Relaxed structures from a DFT study of S substituting for Mo at the coincidence interface of tetragonal MoSi2(110) with Ta-terminated WC-type TaN(0001)

They can include metastable forms and reference structures, such as a clean host or a free molecule. Learned potentials proposed many of the starting structures, and made any amorphous part.

A periodic cell (Mo23N27SSi48Ta36), relaxed in r2SCAN with the first 30 atoms held:
135
Lattice="9.0347 0 0 4.4959 7.8367 0 -0.1181 0.2051 24.6637" pbc="T T T"
Si 6.396 1.415 0.064
Si 6.456 6.654 0.063
N 3.025 5.264 20.648
N 9.002 5.301 20.585
N 1.533 2.676 20.651
N 4.552 2.669 20.668
N 7.564 2.652 20.658
N 6.036 5.262 20.691
N 4.522 7.891 20.704
N 7.547 7.896 20.689
N 10.575 7.888 20.663
Ta 10.449 4.485 22.004
Ta 9.118 1.787 22.111
Ta 3.07 1.867 22.112
Ta 4.491 4.326 22.139
Ta 7.537 4.374 22.051
Ta 9.072 7.039 22.062
Ta 12.073 6.965 22.113
Ta 6.097 1.79 22.206
Ta 6.049 6.993 22.217
Si 8.618 5.545 24.273
Si 1.763 1.58 24.407
Si 4.114 2.877 24.397
Si 8.509 3.006 24.384
Si 4.082 5.661 24.409
Si 10.723 6.897 24.375
Mo 4.014 0.326 24.519
Mo 8.524 0.362 24.508
Mo 10.94 4.186 24.495
Mo 6.291 4.3 24.497
Si 9.834 3.362 2.021
Si 3.034 4.656 2.049
Si 0.77 0.749 2.068
Si 5.271 0.726 2.135
Mo 3.04 2.042 2.083
Mo 7.566 2.07 2.092
Si 5.297 3.37 2.064
Si 7.555 4.666 2.057
Mo 5.275 5.971 2.101
Mo 9.814 5.96 2.06
Si 7.569 7.286 2.139
Si 12.056 7.279 2.066
Mo 8.691 0.057 4.345
Si 1.927 1.376 4.32
Si 4.15 2.661 4.319
Mo 6.426 3.976 4.342
Mo 10.94 3.976 4.341
Si 8.696 5.28 4.326
Si 10.921 6.572 4.325
Mo 4.178 0.049 4.358
Si 6.452 1.372 4.353
Si 8.683 2.667 4.353
Si 4.165 5.285 4.353
Si 6.399 6.574 4.354
Si 0.776 0.666 6.575
Si 5.296 0.664 6.613
Mo 3.052 1.964 6.6
Mo 7.564 1.972 6.615
Si 5.315 3.296 6.557
Si 9.835 3.285 6.618
Si 3.017 4.575 6.612
Si 7.528 4.572 6.609
Mo 5.282 5.896 6.614
Mo 9.8 5.905 6.603
Si 7.553 7.204 6.613
Si 12.086 7.216 6.598
Si 1.931 1.249 8.791
Si 4.222 2.546 8.786
Mo 10.94 3.885 8.839
Si 8.715 5.198 8.798
Si 10.918 6.481 8.795
Si 6.429 1.29 8.896
Si 8.702 2.591 8.916
Mo 6.402 3.881 8.852
Si 4.169 5.206 8.879
Si 6.42 6.504 8.905
Mo 8.672 7.798 8.898
Mo 13.236 7.839 8.882
S 3.094 2.654 10.78
Si 7.555 4.633 10.85
Si 11.98 7.147 10.848
Mo 7.509 1.945 11.134
Mo 5.296 5.819 11.134
Mo 9.818 5.796 11.055
Si 5.363 0.481 11.308
Si 7.608 7.14 11.278
Si 0.508 0.458 11.425
Si 5.516 3.382 11.494
Si 9.53 3.388 11.503
Si 3.03 4.785 11.469
Ta 7.541 4.503 13.416
Ta 12.103 7.158 13.395
Ta 5.99 1.841 13.544
Ta 3.037 1.898 13.472
Ta 6.067 7.185 13.533
Ta 9.114 1.869 13.568
Ta 4.51 4.511 13.604
Ta 10.595 4.508 13.596
Ta 9.055 7.165 13.551
N 7.555 2.738 14.946
N 0.043 0.126 14.979
N 6.071 0.136 14.983
N 3.053 0.156 14.978
N 1.555 2.739 14.985
N 4.531 2.737 14.982
N 3.044 5.354 15.007
N 6.054 5.362 14.958
N 9.054 5.359 14.961
Ta 3.046 1.855 16.387
Ta 6.057 1.856 16.39
Ta 9.066 1.856 16.391
Ta 4.545 4.467 16.406
Ta 7.553 4.47 16.353
Ta 10.567 4.47 16.393
Ta 6.044 7.079 16.392
Ta 9.056 7.079 16.383
Ta 12.067 7.083 16.372
N 1.537 2.701 17.817
N 4.55 2.701 17.83
N 7.555 2.706 17.813
N 3.036 5.327 17.819
N 6.048 5.326 17.821
N 9.046 5.321 17.799
N 4.532 7.925 17.823
N 7.538 7.932 17.823
N 10.563 7.934 17.817
Ta 9.068 1.814 19.25
Ta 7.541 4.431 19.221
Ta 10.554 4.432 19.222
Ta 9.043 7.047 19.231
Ta 12.065 7.038 19.249
Ta 3.04 1.814 19.258
Ta 6.059 1.813 19.265
Ta 4.539 4.43 19.262
Ta 6.037 7.042 19.276

A periodic cell (Mo23N27SSi48Ta36), relaxed in r2SCAN with the first 30 atoms held:
135
Lattice="9.0347 0 0 4.4959 7.8367 0 -0.1181 0.2051 24.6637" pbc="T T T"
Si 6.396 1.415 0.064
Si 6.456 6.654 0.063
N 3.025 5.264 20.648
N 9.002 5.301 20.585
N 1.533 2.676 20.651
N 4.552 2.669 20.668
N 7.564 2.652 20.658
N 6.036 5.262 20.691
N 4.522 7.891 20.704
N 7.547 7.896 20.689
N 10.575 7.888 20.663
Ta 10.449 4.485 22.004
Ta 9.118 1.787 22.111
Ta 3.07 1.867 22.112
Ta 4.491 4.326 22.139
Ta 7.537 4.374 22.051
Ta 9.072 7.039 22.062
Ta 12.073 6.965 22.113
Ta 6.097 1.79 22.206
Ta 6.049 6.993 22.217
Si 8.618 5.545 24.273
Si 1.763 1.58 24.407
Si 4.114 2.877 24.397
Si 8.509 3.006 24.384
Si 4.082 5.661 24.409
Si 10.723 6.897 24.375
Mo 4.014 0.326 24.519
Mo 8.524 0.362 24.508
Mo 10.94 4.186 24.495
Mo 6.291 4.3 24.497
Si 9.819 3.381 2.025
Si 5.256 0.748 2.139
Si 0.757 0.769 2.074
Mo 3.026 2.062 2.08
Mo 7.552 2.09 2.088
Si 5.282 3.389 2.068
Si 3.019 4.676 2.053
Si 7.537 4.684 2.065
Mo 5.26 5.99 2.097
Mo 9.798 5.979 2.051
Si 7.551 7.307 2.143
Si 12.041 7.298 2.071
Mo 8.661 0.095 4.337
Si 1.902 1.414 4.346
Si 4.125 2.701 4.326
Mo 6.394 4.01 4.343
Mo 10.91 4.018 4.335
Si 8.663 5.316 4.328
Si 10.892 6.609 4.326
Mo 4.153 0.083 4.351
Si 6.42 1.41 4.363
Si 8.652 2.703 4.352
Si 4.137 5.321 4.361
Si 6.369 6.613 4.357
Si 0.74 0.722 6.588
Si 5.239 0.73 6.626
Mo 3.001 2.019 6.582
Mo 7.519 2.026 6.612
Si 5.248 3.335 6.616
Si 9.786 3.34 6.605
Si 2.985 4.62 6.617
Si 7.482 4.626 6.608
Mo 5.249 5.955 6.606
Mo 9.751 5.957 6.593
Si 7.513 7.264 6.614
Si 12.044 7.27 6.592
Si 1.914 1.393 8.789
Mo 10.904 3.991 8.813
Si 8.642 5.264 8.809
Si 10.853 6.557 8.765
Si 6.359 1.372 8.861
Si 8.667 2.645 8.921
Mo 6.351 3.953 8.851
Si 4.124 5.256 8.862
Si 6.356 6.614 8.898
Mo 8.608 7.886 8.92
Mo 13.157 7.898 8.874
Si 4.049 2.64 9.191
Si 11.845 7.173 10.835
Si 7.42 4.646 10.875
Mo 7.436 1.988 11.117
Mo 5.267 5.886 11.122
Mo 9.736 5.853 11.08
Si 5.2 0.629 11.262
Si 5.209 3.242 11.297
Si 2.991 4.698 11.258
Si 7.562 7.109 11.3
Si 0.326 0.413 11.389
Si 9.441 3.465 11.355
S 1.947 1.938 11.558
Ta 7.565 4.467 13.419
Ta 12.087 7.104 13.4
Ta 9.179 1.831 13.538
Ta 6.038 1.853 13.531
Ta 4.476 4.462 13.529
Ta 3.175 1.768 13.567
Ta 10.655 4.484 13.555
Ta 6.043 7.077 13.566
Ta 9.1 7.098 13.551
N 7.587 2.714 14.93
N 6.065 5.329 14.946
N 9.084 5.327 14.948
N 1.586 2.709 14.981
N 4.575 2.725 14.999
N 3.059 5.335 14.991
N 4.558 7.936 14.973
N 7.573 7.93 15.004
N 10.596 7.942 14.977
Ta 7.572 4.442 16.348
Ta 3.066 1.829 16.404
Ta 6.081 1.833 16.389
Ta 9.088 1.832 16.379
Ta 4.566 4.445 16.389
Ta 10.586 4.44 16.377
Ta 6.061 7.052 16.402
Ta 9.075 7.051 16.388
Ta 12.085 7.06 16.37
N 1.547 2.688 17.814
N 4.567 2.689 17.832
N 7.57 2.689 17.809
N 3.05 5.309 17.811
N 6.058 5.305 17.819
N 9.061 5.3 17.795
N 4.545 7.91 17.822
N 7.55 7.912 17.83
N 10.577 7.919 17.817
Ta 9.075 1.805 19.247
Ta 7.549 4.422 19.219
Ta 10.561 4.423 19.218
Ta 9.051 7.038 19.232
Ta 12.071 7.029 19.247
Ta 3.047 1.805 19.261
Ta 6.066 1.804 19.264
Ta 4.545 4.421 19.258
Ta 6.043 7.032 19.278

A slab (Mo23N27SSi48Ta36), relaxed in r2SCAN with the first 30 atoms held:
135
Lattice="9.0347 0 0 4.4959 7.8367 0 0 0 35.28" pbc="T T F"
N 6.079 0.051 13.647
N 7.564 2.652 13.641
N 10.568 2.676 13.634
N 3.025 5.264 13.631
N 9.002 5.301 13.569
N 3.051 0.059 13.673
N 9.061 0.054 13.688
N 4.552 2.669 13.652
N 6.036 5.262 13.674
Ta 7.537 4.374 15.035
Ta 10.449 4.485 14.988
Ta 9.072 7.039 15.046
Ta 9.118 1.787 15.095
Ta 3.07 1.867 15.096
Ta 4.491 4.326 15.123
Ta 12.073 6.965 15.097
Ta 6.097 1.79 15.19
Ta 6.049 6.993 15.201
Si 8.618 5.545 17.257
Si 1.763 1.58 17.391
Si 4.114 2.877 17.381
Si 8.509 3.006 17.367
Si 4.082 5.661 17.393
Si 10.723 6.897 17.359
Mo 4.014 0.326 17.503
Mo 8.524 0.362 17.492
Mo 10.94 4.186 17.479
Mo 6.291 4.3 17.481
Si 6.278 1.62 17.712
Si 6.337 6.859 17.71
S 4.548 2.67 4.789
Ta 2.99 1.767 6.483
Ta 6.098 1.767 6.482
Ta 9.062 1.787 6.519
Ta 7.578 4.426 6.512
Ta 10.527 4.426 6.51
Ta 4.536 4.465 6.483
Ta 6.028 7.025 6.522
Ta 9.046 6.984 6.513
Ta 12.066 7.024 6.519
N 4.541 2.666 7.93
N 3.035 0.048 7.977
N 6.059 0.048 7.975
N 0.031 0.053 7.984
N 7.559 2.663 7.975
N 10.557 2.663 7.973
N 6.04 5.287 7.977
N 9.05 5.279 7.968
N 12.061 5.286 7.974
Ta 3.038 1.795 9.354
Ta 6.048 1.795 9.355
Ta 9.06 1.792 9.369
Ta 4.536 4.407 9.354
Ta 7.541 4.405 9.355
Ta 10.563 4.405 9.351
Ta 6.032 7.021 9.377
Ta 9.045 7.026 9.357
Ta 12.059 7.021 9.369
N 0.035 0.051 10.817
N 3.036 0.056 10.807
N 6.055 0.061 10.803
N 1.532 2.661 10.796
N 4.545 2.663 10.802
N 7.546 2.659 10.801
N 3.032 5.276 10.797
N 6.033 5.282 10.806
N 9.046 5.28 10.783
Ta 3.038 1.793 12.235
Ta 6.055 1.792 12.245
Ta 9.066 1.792 12.233
Ta 4.535 4.407 12.237
Ta 7.538 4.409 12.209
Ta 10.551 4.409 12.2
Ta 9.039 7.026 12.213
Ta 12.061 7.015 12.234
Ta 6.034 7.02 12.261
Si 0.653 0.995 19.722
Mo 2.923 2.288 19.726
Mo 7.447 2.315 19.733
Si 5.176 3.614 19.722
Si 9.713 3.608 19.68
Si 2.913 4.903 19.702
Si 7.435 4.912 19.717
Mo 5.153 6.217 19.746
Mo 9.692 6.207 19.696
Si 11.936 7.524 19.729
Si 5.151 0.975 19.79
Si 7.445 7.532 19.792
Mo 4.059 0.329 21.998
Mo 8.569 0.342 21.991
Si 1.804 1.659 21.992
Si 6.326 1.657 22.006
Si 4.029 2.946 21.993
Si 8.562 2.95 22.003
Mo 6.303 4.259 21.989
Mo 10.816 4.264 21.977
Si 4.044 5.566 22.009
Si 8.575 5.565 21.994
Si 6.278 6.861 22.009
Si 10.8 6.856 21.989
Mo 2.92 2.297 24.234
Mo 7.438 2.3 24.249
Si 0.664 0.993 24.279
Si 5.172 0.993 24.262
Si 5.175 3.605 24.279
Si 9.706 3.606 24.254
Si 2.904 4.899 24.254
Si 7.416 4.902 24.258
Mo 5.166 6.216 24.251
Mo 9.685 6.217 24.264
Si 7.427 7.531 24.263
Si 11.953 7.531 24.258
Mo 4.052 0.343 26.495
Mo 8.591 0.351 26.511
Si 6.324 1.654 26.53
Si 8.551 2.944 26.529
Mo 6.283 4.246 26.511
Mo 10.821 4.254 26.493
Si 4.053 5.571 26.529
Si 8.568 5.57 26.547
Si 6.28 6.861 26.531
Si 10.802 6.864 26.547
Si 1.838 1.672 26.596
Si 4.001 2.925 26.596
Si 5.172 0.959 28.735
Mo 7.438 2.299 28.676
Si 9.702 3.638 28.734
Si 2.878 4.918 28.734
Mo 5.167 6.216 28.676
Mo 9.685 6.217 28.677
Si 7.456 7.515 28.736
Si 0.639 0.977 28.779
Si 5.2 3.619 28.779
Si 7.386 4.886 28.799
Si 11.983 7.548 28.799

A slab (Mo23N27SSi48Ta36), relaxed in r2SCAN with the first 30 atoms held:
135
Lattice="9.0347 0 0 4.4959 7.8367 0 0 0 35.28" pbc="T T F"
N 6.079 0.051 13.647
N 7.564 2.652 13.641
N 10.568 2.676 13.634
N 3.025 5.264 13.631
N 9.002 5.301 13.569
N 3.051 0.059 13.673
N 9.061 0.054 13.688
N 4.552 2.669 13.652
N 6.036 5.262 13.674
Ta 7.537 4.374 15.035
Ta 10.449 4.485 14.988
Ta 9.072 7.039 15.046
Ta 9.118 1.787 15.095
Ta 3.07 1.867 15.096
Ta 4.491 4.326 15.123
Ta 12.073 6.965 15.097
Ta 6.097 1.79 15.19
Ta 6.049 6.993 15.201
Si 8.618 5.545 17.257
Si 1.763 1.58 17.391
Si 4.114 2.877 17.381
Si 8.509 3.006 17.367
Si 4.082 5.661 17.393
Si 10.723 6.897 17.359
Mo 4.014 0.326 17.503
Mo 8.524 0.362 17.492
Mo 10.94 4.186 17.479
Mo 6.291 4.3 17.481
Si 6.278 1.62 17.712
Si 6.337 6.859 17.71
Ta 3.038 1.795 6.507
Ta 6.049 1.796 6.507
Ta 9.061 1.794 6.506
Ta 4.537 4.408 6.507
Ta 7.546 4.408 6.502
Ta 10.56 4.407 6.5
Ta 6.034 7.02 6.509
Ta 9.046 7.021 6.503
Ta 12.059 7.02 6.506
N 0.031 0.053 7.975
N 3.039 0.054 7.974
N 6.055 0.055 7.971
N 1.529 2.664 7.97
N 4.541 2.666 7.975
N 7.552 2.664 7.971
N 3.03 5.279 7.97
N 6.037 5.28 7.973
N 9.05 5.279 7.965
Ta 10.559 4.407 9.349
Ta 3.037 1.795 9.363
Ta 6.049 1.794 9.364
Ta 9.06 1.793 9.361
Ta 4.536 4.407 9.363
Ta 7.545 4.407 9.353
Ta 6.033 7.02 9.369
Ta 9.045 7.021 9.354
Ta 12.058 7.02 9.361
N 0.035 0.051 10.81
N 3.035 0.054 10.807
N 6.056 0.059 10.803
N 1.53 2.661 10.796
N 4.545 2.662 10.811
N 7.548 2.659 10.801
N 3.031 5.279 10.796
N 6.034 5.284 10.806
N 9.047 5.28 10.782
Ta 3.037 1.793 12.238
Ta 6.056 1.791 12.247
Ta 9.066 1.792 12.231
Ta 4.535 4.407 12.24
Ta 7.538 4.409 12.208
Ta 10.551 4.409 12.199
Ta 9.04 7.026 12.212
Ta 12.061 7.015 12.232
Ta 6.034 7.02 12.259
Si 0.653 0.995 19.722
Mo 2.922 2.289 19.727
Mo 7.446 2.316 19.733
Si 5.175 3.614 19.723
Si 9.713 3.608 19.679
Si 2.913 4.903 19.702
Si 7.434 4.912 19.717
Mo 5.153 6.217 19.746
Mo 9.692 6.206 19.697
Si 11.936 7.524 19.729
Si 5.15 0.975 19.79
Si 7.445 7.532 19.792
Mo 4.059 0.328 21.996
Mo 8.569 0.343 21.992
Si 1.805 1.659 21.995
Si 6.324 1.657 22.006
Si 4.028 2.945 21.997
Si 8.562 2.951 22
Mo 6.302 4.259 21.99
Mo 10.816 4.264 21.98
Si 4.043 5.567 22.006
Si 8.574 5.566 21.994
Si 6.279 6.863 22.009
Si 10.799 6.856 21.989
Mo 2.925 2.288 24.238
Mo 7.433 2.3 24.247
Mo 5.168 6.221 24.249
Si 0.664 0.998 24.28
Si 5.165 0.989 24.265
Si 5.17 3.607 24.28
Si 9.706 3.603 24.251
Si 2.905 4.898 24.251
Si 7.418 4.904 24.259
Mo 9.681 6.223 24.264
Si 7.433 7.536 24.267
Si 11.95 7.53 24.259
Mo 8.581 0.356 26.506
Si 6.328 1.664 26.498
Si 8.55 2.949 26.519
Mo 10.827 4.244 26.461
Mo 6.283 4.257 26.506
Si 4.048 5.574 26.519
Si 6.269 6.863 26.499
Mo 4.051 0.344 26.563
Si 1.832 1.674 26.629
Si 4.002 2.931 26.629
Si 8.579 5.551 26.554
Si 10.812 6.845 26.555
Si 5.258 0.979 28.739
Mo 7.406 2.314 28.664
Si 9.713 3.596 28.701
Si 2.909 4.888 28.701
Mo 9.72 6.156 28.688
Mo 5.169 6.251 28.664
Si 7.396 7.45 28.739
Si 0.596 1.003 28.786
Si 5.199 3.668 28.786
Si 7.394 4.881 28.793
Si 11.983 7.539 28.793
S 4.231 0.034 30.442
